Relaxed surfaces of V5W4S (Cmcm)

Miller indices refer to the conventional cell with roughly a = 3.1 Å, b = 29.6 Å, c = 6.1 Å. A slab's termination, or an adsorbate's site, needn't be the most stable one. Unless it was free, the lattice is the bulk crystal's, which may come from another functional.

A (010) slab (2 S, 10 V and 8 W atoms), relaxed in PBEsol:
20
Lattice="3.0685 0 0 0 6.1404 0 0 0 28.7333" pbc="T T F"
S 0 4.605 7.376
V 1.534 0.014 8.337
V 1.534 3.056 8.337
V 0 1.535 9.701
V 0 4.605 9.777
W 1.534 0.005 11.253
W 1.534 3.065 11.253
W 0 1.535 12.836
W 0 4.605 12.854
V 1.534 0 14.367
V 1.534 3.07 14.367
W 0 1.535 15.879
W 0 4.605 15.897
W 1.534 3.075 17.481
W 1.534 6.136 17.481
V 0 1.535 18.956
V 0 4.605 19.033
V 1.534 3.084 20.396
V 1.534 6.126 20.396
S 0 1.535 21.357

A (112) slab (10 S, 50 V and 40 W atoms), relaxed in PBEsol:
100
Lattice="8.6814 0 0 1.0846 14.8725 0 0 0 24.4192" pbc="T T F"
S 1.135 8.127 7.284
V 7.678 9.21 7.643
V 1.12 10.529 7.651
V 5.411 10.57 7.658
W 3.263 11.974 7.702
W 7.607 12.005 7.68
V 3.274 9.029 7.827
W 1.092 13.55 7.772
W 5.423 13.563 7.782
V 2.172 0.159 7.92
V 6.512 0.16 7.918
W 8.683 1.645 7.995
W 4.335 1.662 7.985
W 2.163 3.218 8.117
W 6.518 3.202 8.139
V 4.33 4.631 8.289
V 8.675 4.658 8.279
S 4.387 6.991 8.259
V 2.136 6.22 8.407
V 6.527 6.073 8.653
S 7.612 7.887 9.543
V 5.412 8.727 9.51
V 1.109 8.741 9.594
V 3.256 10.3 9.74
V 7.615 10.314 9.717
W 1.09 11.802 9.827
W 5.431 11.797 9.814
W 3.258 13.366 9.927
W 7.601 13.367 9.918
V 0.004 0.003 10.027
V 4.341 0.004 10.026
W 2.169 1.514 10.134
W 6.513 1.512 10.14
W 4.332 3.081 10.265
W 8.689 3.086 10.26
V 2.175 4.568 10.37
V 6.51 4.563 10.397
V 4.356 6.103 10.485
V 8.683 6.088 10.47
S 2.171 6.979 10.583
S 5.423 7.751 11.691
V 3.253 8.609 11.756
V 7.606 8.595 11.758
V 1.082 10.11 11.879
V 5.435 10.144 11.867
W 3.257 11.611 11.988
W 7.6 11.612 11.986
W 1.086 13.202 12.103
W 5.429 13.204 12.103
V 3.256 14.714 12.21
V 7.597 14.714 12.21
W 4.342 1.354 12.316
W 8.68 1.351 12.317
W 2.171 2.945 12.431
W 6.509 2.944 12.433
V 4.346 4.446 12.54
V 8.674 4.411 12.552
V 2.175 5.947 12.663
V 6.503 5.96 12.662
S 8.686 6.805 12.728
S 3.257 7.576 13.836
V 1.072 8.453 13.935
V 5.426 8.468 13.949
V 3.253 9.987 14.049
V 7.599 9.992 14.023
W 1.095 11.475 14.154
W 5.42 11.469 14.16
W 3.259 13.042 14.286
W 7.596 13.044 14.279
V 1.087 14.552 14.393
V 5.424 14.553 14.393
W 2.169 1.19 14.492
W 6.509 1.189 14.501
W 4.338 2.754 14.592
W 8.678 2.759 14.605
V 6.494 4.241 14.702
V 2.171 4.256 14.679
V 4.319 5.815 14.825
V 8.697 5.829 14.909
S 6.497 6.669 14.877
V 7.582 8.483 15.766
V 3.291 8.336 16.013
V 1.097 9.925 16.131
V 5.434 9.898 16.14
S 1.041 7.564 16.16
W 3.264 11.337 16.302
W 7.591 11.353 16.28
W 1.093 12.893 16.434
W 5.426 12.911 16.425
V 3.256 14.397 16.499
V 7.597 14.396 16.501
W 4.336 1.005 16.647
W 8.686 0.993 16.637
V 2.153 5.527 16.592
W 2.165 2.581 16.717
W 6.502 2.551 16.739
V 4.308 4.026 16.768
V 8.698 3.985 16.761
V 6.431 5.346 16.777
S 4.293 6.429 17.136

A (111) slab (8 S, 40 V and 32 W atoms), relaxed in PBEsol with the first 33 atoms held:
80
Lattice="6.8644 0 0 0.6858 14.8962 0 0 0 25.4157" pbc="T T F"
W 1.373 13.187 10.646
V 2.755 5.971 10.672
W 0.687 1.326 10.927
V 6.187 8.545 10.91
V 0.687 4.385 11.21
W 6.183 11.535 11.184
S 0.687 6.777 11.431
S 4.12 7.613 11.508
V 6.179 14.643 11.47
V 4.12 10.006 11.73
W 5.489 2.856 11.755
V 5.484 5.845 12.029
W 4.12 13.065 12.013
W 3.434 1.203 12.294
V 2.052 8.419 12.268
W 2.057 11.409 12.547
V 3.434 4.293 12.579
V 2.061 14.517 12.836
W 1.379 2.729 13.126
V 6.866 9.845 13.093
V 1.384 5.718 13.405
W 6.866 12.934 13.379
V 4.816 8.292 13.643
W 6.18 1.073 13.66
V 6.18 4.132 13.943
W 4.811 11.282 13.917
S 6.18 6.524 14.164
S 2.748 7.36 14.242
V 4.807 14.39 14.203
W 4.117 2.603 14.488
V 2.748 9.753 14.463
W 2.748 12.812 14.746
V 4.112 5.592 14.763
V 3.998 0.152 7.558
W 4.191 3.317 7.865
V 2.684 10.422 7.869
W 2.755 13.505 8.025
W 2.076 1.592 8.194
V 4.237 6.003 8.322
S 2.105 6.918 8.549
W 0.752 11.83 8.475
V 2.129 4.555 8.552
S 5.573 7.926 8.633
V 0.865 8.895 8.586
V 0.064 0.035 8.726
W 6.869 3.072 8.935
V 5.582 10.309 9.042
W 5.505 13.319 9.202
V 6.89 6.066 9.346
W 4.809 1.432 9.549
V 3.427 8.655 9.486
W 3.461 11.674 9.808
V 4.812 4.481 9.913
V 3.423 14.766 10.112
W 2.729 2.954 10.405
V 1.395 10.143 10.418
W 2.065 0.935 15.023
V 0.687 8.159 15.019
V 2.045 3.983 15.258
W 0.703 11.196 15.261
V 0.688 14.263 15.565
V 5.495 9.675 15.765
W 6.835 2.449 15.858
W 5.485 12.717 16.141
V 6.881 5.471 16.194
V 3.427 8.054 16.33
W 4.783 0.791 16.477
V 4.708 3.805 16.636
W 3.439 11.072 16.726
V 3.349 14.101 16.914
S 4.738 6.195 17.037
V 2.566 5.245 17.089
V 1.326 9.596 17.106
W 2.685 2.269 17.191
S 1.333 7.234 17.152
V 6.049 8.15 17.329
W 1.395 12.573 17.417
W 0.62 0.602 17.582
V 0.774 3.711 17.789
W 6.169 10.845 17.813

A (132) slab (10 S, 50 V and 40 W atoms), relaxed in PBEsol:
100
Lattice="8.6814 0 0 3.2537 15.1859 0 0 0 26.2194" pbc="T T F"
S 5.497 9.59 7.248
V 3.339 10.358 7.856
V 5.455 11.767 8.033
V 7.591 10.254 8.066
V 9.776 11.716 8.057
W 7.601 13.141 8.279
W 3.273 13.161 8.256
W 5.431 14.7 8.563
W 9.771 14.701 8.571
V 4.342 0.936 8.916
V 8.69 0.94 8.917
W 2.174 2.412 9.197
W 6.508 2.414 9.188
S 3.17 8.599 9.425
W 4.332 3.933 9.544
W 8.696 3.923 9.562
V 5.378 9.606 9.697
V 9.83 9.792 9.683
V 6.514 5.289 9.912
V 2.168 5.358 9.905
V 3.285 11.166 10.03
V 7.581 11.2 10.068
S 6.548 7.629 10.195
V 4.345 6.776 10.278
W 9.784 12.666 10.339
W 5.423 12.659 10.359
V 8.688 6.687 10.454
W 3.261 14.189 10.662
W 7.597 14.189 10.669
V 2.174 0.484 10.981
V 6.514 0.484 10.975
W 4.339 1.961 11.297
W 8.687 1.959 11.303
W 2.176 3.503 11.649
W 6.505 3.487 11.65
S 9.768 8.36 11.587
V 7.549 9.139 11.697
V 3.281 9.15 11.752
V 4.343 4.94 11.985
V 8.68 4.945 11.994
V 5.421 10.648 12.104
V 9.772 10.703 12.106
V 2.166 6.442 12.304
V 6.526 6.429 12.312
W 7.595 12.14 12.449
S 4.351 7.291 12.529
W 3.26 12.142 12.452
W 5.425 13.7 12.793
W 9.766 13.708 12.793
V 0 0 13.11
V 4.341 0 13.11
W 2.169 1.478 13.426
W 6.51 1.486 13.426
S 7.584 7.895 13.691
W 4.34 3.046 13.77
W 8.675 3.044 13.767
V 9.769 8.744 13.916
V 5.409 8.757 13.907
V 2.163 4.483 14.114
V 6.514 4.538 14.115
V 3.255 10.241 14.225
V 7.592 10.246 14.234
V 4.387 6.047 14.522
V 8.654 6.036 14.467
S 2.167 6.826 14.632
W 5.43 11.699 14.569
W 9.759 11.683 14.57
W 3.248 13.227 14.916
W 7.596 13.225 14.922
V 5.421 14.702 15.245
V 9.761 14.702 15.239
W 4.338 0.997 15.55
W 8.674 0.997 15.558
V 3.247 8.499 15.765
W 2.151 2.52 15.88
W 6.513 2.527 15.86
V 7.59 8.41 15.941
S 5.387 7.557 16.024
V 4.354 3.986 16.152
V 8.65 4.019 16.189
V 9.767 9.828 16.314
V 5.421 9.897 16.307
V 2.105 5.394 16.537
V 6.557 5.58 16.522
W 3.239 11.263 16.658
W 7.604 11.253 16.676
S 8.765 6.587 16.795
W 5.427 12.772 17.031
W 9.761 12.774 17.023
V 3.245 14.246 17.303
V 7.593 14.25 17.303
W 2.164 0.484 17.649
W 6.504 0.486 17.657
W 4.334 2.045 17.94
W 8.662 2.025 17.963
V 6.48 3.419 18.187
V 2.159 3.47 18.162
V 4.344 4.932 18.153
V 8.596 4.828 18.363
S 6.438 5.596 18.972

A (021) slab (4 S, 20 V and 16 W atoms), relaxed in PBEsol with the first 15 atoms held:
40
Lattice="3.0685 0 0 -1.5342 16.0535 0 0 0 26.7908" pbc="T T F"
W 0 14.524 11.395
S 0 5.479 11.816
W 1.534 9.648 11.757
W 0 0.537 12.206
W 0 11.708 12.561
V 1.534 6.876 12.91
V 1.534 2.515 13.043
V 1.534 13.705 13.395
V 0 8.841 13.747
V 0 4.48 13.881
W 0 15.702 14.23
W 1.534 10.819 14.585
W 0 1.708 15.034
S 1.534 5.877 14.974
W 0 12.886 15.396
V 1.534 0.205 7.601
V 1.534 11.421 7.874
V 0 1.982 8.365
W 0 13.251 8.533
W 1.534 8.309 9.072
S 1.534 3.618 9.218
W 1.534 15.345 9.35
W 0 10.479 9.691
V 1.534 5.799 10.107
V 1.534 1.329 10.234
V 1.534 12.495 10.556
V 0 7.707 10.916
V 0 3.37 11.04
V 1.534 7.993 15.76
V 1.534 3.644 15.88
V 1.534 14.935 16.248
V 0 10.038 16.565
V 0 5.545 16.663
W 1.534 0.915 17.12
W 1.534 12.081 17.433
S 0 7.735 17.569
W 0 2.927 17.735
W 0 14.236 18.06
V 1.534 9.376 18.456
V 0 11.118 19.195

A (031) slab (8 S, 40 V and 32 W atoms), relaxed in PBEsol:
80
Lattice="3.0685 0 0 0 34.9197 0 0 0 24.8397" pbc="T T F"
V 0 14.17 7.529
V 1.534 31.786 7.576
W 0 22.565 7.81
W 1.534 5.075 7.88
V 1.534 16.067 7.995
S 0 1.101 8.137
W 0 7.172 8.115
W 1.534 24.662 8.105
V 0 33.614 8.147
V 1.534 9.273 8.561
S 0 17.843 8.57
V 0 26.756 8.583
W 0 11.348 8.952
W 1.534 28.809 8.981
V 1.534 2.562 9.069
V 0 20.151 9.161
W 1.534 13.539 9.4
W 0 31.011 9.414
V 1.534 22.169 9.722
V 0 4.652 9.768
V 0 15.713 9.931
V 1.534 33.143 10
W 1.534 6.731 10.256
W 0 24.21 10.25
V 0 0.407 10.381
V 1.534 17.891 10.402
W 0 8.888 10.655
W 1.534 26.341 10.684
S 1.534 20.093 10.888
V 1.534 10.968 11.087
V 0 28.417 11.113
S 1.534 1.933 11.261
W 0 13.073 11.57
W 1.534 30.509 11.599
V 1.534 4.169 11.812
V 0 21.632 11.803
W 1.534 15.254 11.987
W 0 32.68 12.024
V 0 6.284 12.337
V 1.534 23.705 12.364
V 0 17.337 12.475
V 1.534 34.758 12.503
W 1.534 8.362 12.816
W 0 25.788 12.853
V 0 1.954 13.027
V 1.534 19.41 13.036
W 0 10.533 13.24
W 1.534 27.97 13.27
S 0 4.189 13.578
V 1.534 12.625 13.727
V 0 30.074 13.753
S 0 20.949 13.951
W 0 14.702 14.156
W 1.534 32.154 14.185
V 0 23.151 14.438
V 1.534 5.716 14.459
W 1.534 16.832 14.589
W 0 34.312 14.583
V 0 7.899 14.84
V 1.534 25.329 14.909
V 1.534 1.471 15.072
V 0 18.873 15.118
W 1.534 10.032 15.426
W 0 27.503 15.44
V 1.534 20.892 15.679
V 0 3.561 15.771
W 0 12.234 15.859
W 1.534 29.694 15.888
V 1.534 14.286 16.257
S 1.534 23.199 16.27
V 0 31.769 16.278
S 1.534 5.022 16.702
V 1.534 7.428 16.693
W 0 16.381 16.735
W 1.534 33.871 16.724
V 0 24.975 16.845
W 0 1.048 16.96
W 1.534 18.477 17.03
V 0 9.256 17.264
V 1.534 26.872 17.311

A (150) slab (8 S, 40 V and 32 W atoms), relaxed in PBEsol:
80
Lattice="6.1404 0 0 0 16.6991 0 0 0 25.4998" pbc="T T F"
W 3.079 9.813 7.635
W 6.131 9.813 7.635
S 1.535 13.906 7.685
V 4.605 0.656 8.094
V 1.535 0.806 8.091
W 1.535 7.765 8.069
W 4.605 7.768 8.083
V 0.003 5.697 8.706
V 3.067 5.697 8.706
V 0.105 15.509 8.675
V 2.965 15.509 8.675
V 0.062 12.418 8.796
V 3.008 12.418 8.796
W 1.535 3.662 9.264
W 4.605 3.667 9.26
S 4.605 13.972 9.434
V 1.535 10.393 9.495
V 4.605 10.425 9.502
W 3.074 1.518 9.884
W 6.137 1.518 9.884
W 3.075 8.378 10.171
W 6.136 8.378 10.171
S 1.535 12.537 10.569
V 1.535 16.137 10.599
V 4.605 16.132 10.613
W 1.535 6.266 10.758
W 4.605 6.27 10.761
V 3.072 14.055 11.267
V 6.139 14.055 11.267
V 3.072 4.236 11.362
V 6.138 4.236 11.362
V 3.072 11.068 11.519
V 6.138 11.068 11.519
W 1.535 2.197 12.018
W 4.605 2.194 12.023
V 1.535 8.992 12.206
V 4.605 9.023 12.232
S 4.605 12.6 12.23
W 0.002 0.071 12.622
W 3.068 0.071 12.622
W 3.072 6.977 12.878
W 6.138 6.977 12.878
S 1.535 11.147 13.27
V 1.535 14.724 13.267
V 4.605 14.755 13.294
W 1.535 4.854 13.476
W 4.605 4.851 13.482
V 0.002 12.679 13.981
V 3.068 12.679 13.981
V 0.002 2.812 14.137
V 3.068 2.812 14.137
V 0.002 9.692 14.233
V 3.069 9.692 14.233
W 1.535 0.778 14.739
W 4.605 0.782 14.741
V 1.535 7.615 14.887
V 4.605 7.61 14.901
S 4.605 11.21 14.931
W 0.005 15.369 15.328
W 3.066 15.369 15.328
W 0.004 5.53 15.616
W 3.066 5.53 15.616
V 1.535 13.322 15.997
V 4.605 13.354 16.005
S 1.535 9.775 16.066
W 1.535 3.381 16.24
W 4.605 3.386 16.235
V 3.133 11.329 16.704
V 6.078 11.329 16.704
V 3.073 1.351 16.794
V 6.137 1.351 16.794
V 3.175 8.238 16.825
V 6.035 8.238 16.825
V 4.605 6.241 17.408
V 1.535 6.392 17.406
W 1.535 15.979 17.416
W 4.605 15.982 17.431
S 4.605 9.841 17.815
W 0.009 13.934 17.865
W 3.061 13.934 17.865

A (041) slab (6 S, 30 V and 24 W atoms), relaxed in PBEsol with the first 24 atoms held:
60
Lattice="3.0685 0 0 -1.5342 19.2569 0 0 0 28.711" pbc="T T F"
V 1.534 0.841 11.661
V 0 2.965 11.882
W 1.534 5.102 12.1
W 0 7.316 12.265
V 1.534 9.467 12.477
W 0 11.618 12.689
W 1.534 13.832 12.855
V 0 15.969 13.073
V 1.534 18.094 13.294
S 1.534 0.494 13.927
V 1.534 2.786 14.01
V 0 4.95 14.225
W 1.534 7.066 14.471
W 0 9.271 14.633
V 1.534 11.425 14.842
W 0 13.579 15.052
W 1.534 15.785 15.213
V 0 17.901 15.46
V 0 0.807 15.674
S 0 3.099 15.757
V 1.534 4.757 16.39
V 0 6.881 16.611
W 1.534 9.018 16.829
W 0 11.232 16.995
W 1.534 1.21 7.582
W 0 3.339 7.589
V 1.534 5.518 7.799
W 0 7.68 7.96
W 1.534 9.84 8.146
V 0 11.979 8.415
V 1.534 14.068 8.74
S 0 15.877 9.053
V 0 18.229 9.323
V 0 1.054 9.521
W 1.534 3.172 9.755
W 0 5.367 9.891
V 1.534 7.496 10.088
W 0 9.626 10.31
W 1.534 11.82 10.494
V 0 13.99 10.704
V 1.534 16.184 10.879
S 1.534 18.438 11.042
V 1.534 13.397 17.23
W 0 15.535 17.434
W 1.534 17.742 17.602
V 1.535 0.595 17.811
V 0 2.681 17.996
S 1.534 4.352 18.604
V 1.534 6.62 18.767
V 0 8.817 18.947
W 1.534 11.033 19.194
W 0 13.264 19.39
V 1.534 15.365 19.534
W 0 17.52 19.76
W 0 0.428 19.942
V 1.534 2.438 20.107
V 0 4.552 20.248
S 0 6.899 20.56
V 1.534 8.722 20.935
V 0 10.642 21.134

A (130) slab (8 S, 40 V and 32 W atoms), relaxed in PBEsol with the first 32 atoms held:
80
Lattice="6.1404 0 0 0 15.5305 0 0 0 26.3688" pbc="T T F"
W 3.075 2.072 11.226
W 6.136 2.072 11.226
W 1.535 12.709 11.314
W 4.605 12.713 11.315
V 0.01 7.863 11.416
V 3.06 7.863 11.416
V 3.08 4.939 12.115
V 6.13 4.939 12.115
W 1.535 0.089 12.217
W 4.605 0.093 12.218
W 0.004 10.73 12.306
W 3.066 10.73 12.306
S 4.605 6.575 12.623
V 1.535 3.024 13.127
V 4.605 3.056 13.138
V 0 13.712 13.231
V 3.07 13.712 13.231
V 1.535 8.837 13.325
V 4.605 8.869 13.335
S 1.535 5.318 13.839
W 3.075 1.163 14.156
W 6.136 1.163 14.156
W 1.535 11.8 14.244
W 4.605 11.804 14.246
V 0.01 6.954 14.347
V 3.06 6.954 14.347
V 3.08 4.03 15.046
V 6.13 4.03 15.046
W 1.535 14.71 15.148
W 4.605 14.714 15.149
W 0.004 9.821 15.237
W 3.066 9.821 15.237
V 0.026 15.482 7.531
V 3.044 15.482 7.531
V 4.605 10.548 7.723
V 1.535 10.648 7.706
S 1.535 7.1 7.863
W 4.605 13.708 8.346
W 3.27 3.128 8.433
W 5.941 3.128 8.433
W 1.535 13.683 8.359
V 0.091 8.812 8.616
V 2.979 8.812 8.616
W 1.535 1.032 9.249
V 0.078 5.788 9.201
V 2.992 5.788 9.201
W 4.605 1.026 9.268
W 3.076 11.667 9.344
W 6.135 11.667 9.344
S 4.605 7.426 9.631
V 1.535 3.934 10.196
V 4.605 3.982 10.276
V 0.011 14.636 10.293
V 3.059 14.636 10.293
V 1.535 9.749 10.412
V 4.605 9.756 10.424
S 1.535 6.229 10.947
S 4.605 5.661 15.504
V 1.535 2.127 16.041
V 4.605 2.128 16.051
V 4.605 7.967 16.246
V 3.079 12.768 16.188
V 6.131 12.768 16.188
V 1.535 7.941 16.255
S 1.535 4.447 16.831
W 0.023 0.221 17.107
W 3.047 0.221 17.107
V 3.125 6.083 17.219
V 6.086 6.083 17.219
W 1.535 10.806 17.225
W 4.605 10.819 17.235
V 3.17 3.082 17.864
V 6.041 3.082 17.864
W 1.535 13.49 17.925
W 3.075 8.871 18.01
W 6.135 8.871 18.01
W 4.605 13.856 17.967
S 4.605 4.829 18.578
V 4.605 1.236 18.742
V 1.535 1.432 18.761

A (011) slab (8 S, 40 V and 32 W atoms), relaxed in PBEsol with the first 28 atoms held:
80
Lattice="3.0685 0 0 0 30.2944 0 0 0 26.7658" pbc="T T F"
W 1.534 2.424 11.571
V 1.534 9.771 11.608
W 0 17.575 11.57
V 0 24.922 11.627
V 1.534 22.386 12.132
V 0 7.243 12.151
W 0 14.591 12.188
W 1.534 29.734 12.189
W 1.534 19.448 12.746
W 0 4.302 12.755
V 0 11.582 12.811
V 1.534 26.696 12.818
S 0 9.229 13.298
V 0 1.245 13.383
V 1.534 16.392 13.383
S 0 23.554 13.468
V 1.534 6.088 13.948
W 1.534 13.336 14.02
V 0 21.202 13.955
W 0 28.481 14.011
W 1.534 3.05 14.577
V 1.534 10.397 14.634
W 0 18.193 14.578
V 0 25.54 14.614
V 0 7.862 15.138
W 1.534 0.066 15.195
W 0 15.209 15.195
V 1.534 23.013 15.158
V 0 0.062 7.545
S 0 22.385 7.463
V 1.534 4.921 8.143
V 0 20.153 8.137
W 0 27.045 8.139
W 1.534 12.053 8.159
W 1.534 1.747 8.53
W 0 16.84 8.721
V 0 24.377 8.66
V 1.534 9.329 8.838
W 0 13.918 9.114
V 1.534 21.794 9.133
W 1.534 29.08 9.145
V 0 6.562 9.191
W 0 3.659 9.699
W 1.534 18.807 9.707
V 0 10.962 9.846
V 1.534 26.12 9.835
V 1.534 15.742 10.346
S 1.534 23.76 10.304
V 0 0.605 10.37
S 1.534 7.777 10.483
V 1.534 5.422 10.959
W 1.534 12.74 11.009
V 0 20.573 10.953
W 0 27.871 11.031
W 0 4.912 15.75
V 0 12.181 15.79
W 1.534 20.057 15.751
V 1.534 27.375 15.822
S 1.534 25.002 16.292
V 0 1.902 16.42
V 1.534 17.029 16.393
S 1.534 9.024 16.452
V 1.534 6.659 16.945
V 0 21.84 16.916
W 1.534 13.945 17.058
W 0 29.147 17.066
W 1.534 3.738 17.646
V 1.534 10.988 17.619
W 0 18.824 17.621
V 0 26.231 17.588
V 1.534 23.458 17.964
W 1.534 0.821 18.056
V 0 8.419 18.077
W 0 15.859 18.227
W 0 5.606 18.621
V 0 12.67 18.599
W 1.534 20.818 18.616
V 1.534 27.815 18.641
V 1.534 17.537 19.226
S 0 10.4 19.284

A (131) slab (8 S, 40 V and 32 W atoms), relaxed in PBEsol with the first 33 atoms held:
80
Lattice="6.8644 0 0 2.0575 15.3936 0 0 0 25.4851" pbc="T T F"
V 6.87 7.735 10.82
W 2.742 15.212 10.755
W 7.543 13.488 10.986
V 4.802 6.078 11.068
V 5.488 11.851 11.246
W 2.739 4.477 11.333
V 3.438 10.226 11.512
W 0.684 2.755 11.57
S 4.802 8.394 11.711
V 5.49 1.101 11.823
S 1.37 9.203 11.935
V 2.734 7.37 12.134
W 5.488 14.841 12.076
W 3.433 13.119 12.312
V 7.549 5.745 12.4
V 8.234 11.518 12.578
W 5.494 4.108 12.66
V 6.167 9.861 12.825
W 3.431 2.384 12.891
V 1.372 0.734 13.145
W 8.234 14.478 13.399
V 5.499 7.001 13.465
W 6.172 12.753 13.631
V 3.431 5.344 13.713
V 4.116 11.117 13.891
W 1.368 3.742 13.978
W 6.177 2.021 14.215
V 2.066 9.492 14.156
S 3.431 7.659 14.355
V 4.118 0.367 14.468
S 6.863 8.468 14.58
W 4.116 14.107 14.721
V 1.363 6.636 14.779
W 1.417 5.65 7.58
W 6.196 3.951 7.709
V 4.197 2.311 7.985
W 2.126 0.655 8.255
V 6.233 6.732 8.513
V 1.503 8.182 8.507
W 2.151 14.36 8.462
W 4.092 5.219 8.628
V 6.95 12.699 8.751
W 2.053 3.484 8.902
S 6.229 9.044 8.889
V 6.846 1.856 9.159
S 2.828 10.018 9.179
V 4.98 10.98 9.197
W 4.803 0.178 9.389
V 4.135 8.076 9.524
W 4.832 13.849 9.648
V 2.052 6.407 9.817
V 2.752 12.289 9.922
W 6.838 4.809 10.025
V 7.538 10.558 10.132
W 4.791 3.11 10.242
V 2.736 1.46 10.477
W 2.04 12.42 14.946
V 6.143 4.944 14.975
V 6.881 10.815 15.247
W 4.071 3.324 15.293
V 4.868 9.243 15.39
W 2.023 1.631 15.593
V 8.904 15.368 15.805
V 4.078 6.134 16.139
W 6.839 13.767 16.084
V 1.935 4.494 16.324
W 4.788 12.104 16.287
V 2.687 10.558 16.542
W 6.769 2.928 16.591
W 4.733 1.219 16.741
V 3.134 8.415 16.675
V 7.45 8.786 16.762
V 6.56 5.836 17.022
V 4.705 14.978 17.001
S 1.823 6.66 17.231
W 2.638 13.295 17.244
S 5.317 7.775 17.433
V 4.812 4.167 17.452
W 7.379 11.572 17.497
V 5.315 10.108 17.635
